Relaxed surfaces of NaSrI3 (R-3)

Miller indices refer to the conventional cell with roughly a = 8.1 Å, c = 22.0 Å. A slab's termination, or an adsorbate's site, needn't be the most stable one. Unless it was free, the lattice is the bulk crystal's, which may come from another functional.

A (10-17) slab (24 I, 8 Na and 8 Sr atoms), relaxed in r2SCAN with the first 16 atoms held:
40
Lattice="8.201 0 0 -4.1005 18.1415 0 0 0 28.4658" pbc="T T F"
I -1.563 14.552 12.097
Sr 0 1.399 12.536
I 5.368 6.746 12.584
Sr 4.101 3.767 13.04
I 2.833 16.561 12.992
I 1.563 8.756 13.479
I 2.83 0.893 14.093
Na 4.101 13.683 14.051
I 5.371 10.761 14.373
Na 0 16.113 14.414
I 6.638 2.898 14.986
Sr 4.101 7.887 15.426
I 1.267 13.234 15.474
I 2.833 4.907 15.881
Sr 0 10.254 15.929
I -2.537 15.244 16.369
I -2.617 13.538 7.829
I 1.225 15.639 8.604
Sr -0.128 12.854 9.682
I 1.297 0.104 9.808
I -1.036 9.757 9.979
Sr 4.088 15.284 10.032
I 5.594 2.15 10.683
Na 0.048 17.566 10.703
I 2.778 12.433 11.252
Na -0.02 7.139 11.407
I 1.277 4.312 11.547
Na 4.457 9.748 11.52
Na 3.744 1.906 16.945
I -1.277 7.341 16.919
Na 0.02 4.514 17.058
I 1.323 17.362 17.214
I 2.607 9.504 17.783
Na 4.052 12.23 17.763
Sr 0.013 14.512 18.433
I 1.036 1.897 18.487
I -1.297 11.55 18.658
Sr 4.228 16.941 18.784
I 2.876 14.157 19.862
I -1.483 16.257 20.637

A (01-15) slab (18 I, 6 Na and 6 Sr atoms), relaxed in r2SCAN with the first 12 atoms held:
30
Lattice="8.201 0 0 4.1005 13.95 0 0 0 27.1784" pbc="T T F"
I 2.83 4.607 11.458
I 5.371 10.904 11.962
I 6.638 2.744 12.619
Na 4.101 13.9 12.615
Sr 8.201 5.613 12.749
I 9.468 8.607 13.395
I 2.833 0.878 13.783
Sr 4.101 3.871 14.429
I 5.664 6.74 14.559
Na 4.101 9.534 14.563
I 11.031 12.53 15.216
I 9.471 4.877 15.72
I 6.846 10.848 7.675
I 2.67 8.902 8.891
Sr 4.166 11.796 9.059
I 1.074 0.819 9.7
I 6.866 6.869 10.109
Sr 8.172 9.861 10.429
Na 3.843 1.458 10.824
I 9.702 12.777 10.813
Na 4.091 7.541 11.265
Na 8.211 1.943 15.914
Na 8.459 8.026 16.355
I 6.7 10.657 16.365
Sr 8.23 13.573 16.749
I 5.436 2.616 17.069
I 3.027 8.665 17.479
Sr 4.035 11.638 18.119
I 1.43 0.582 18.287
I 9.556 12.587 19.504

A (10-14) slab (18 I, 6 Na and 6 Sr atoms), relaxed in r2SCAN:
30
Lattice="8.201 0 0 0 12.0066 0 0 0 28.5515" pbc="T T F"
I 1.458 9.653 7.712
I 3.069 5.378 9.022
I 5.267 11.539 9.05
Sr 3.912 8.505 9.391
Na 4.004 2.385 9.754
Sr 8.124 10.655 10.323
Na 0.398 4.996 10.54
I 1.084 1.748 10.602
I 6.824 7.627 10.723
I 5.722 3.569 12.071
I 2.459 9.394 12.137
I 6.896 11.117 13.419
I 1.244 5.172 13.593
Sr 8.163 2.092 13.715
Na 8.167 8.131 13.806
Na 4.135 10.281 14.746
Sr 4.139 4.313 14.837
I 2.857 1.233 14.959
I 5.406 7.294 15.133
I 1.641 9.018 16.414
I 6.579 2.836 16.48
I 5.478 10.785 17.828
I 3.017 4.657 17.95
Na 3.702 1.409 18.012
Sr 4.177 7.757 18.228
Na 0.096 4.02 18.797
Sr 0.188 9.906 19.16
I 1.031 1.027 19.529
I 7.035 6.873 19.502
I 2.643 8.759 20.839
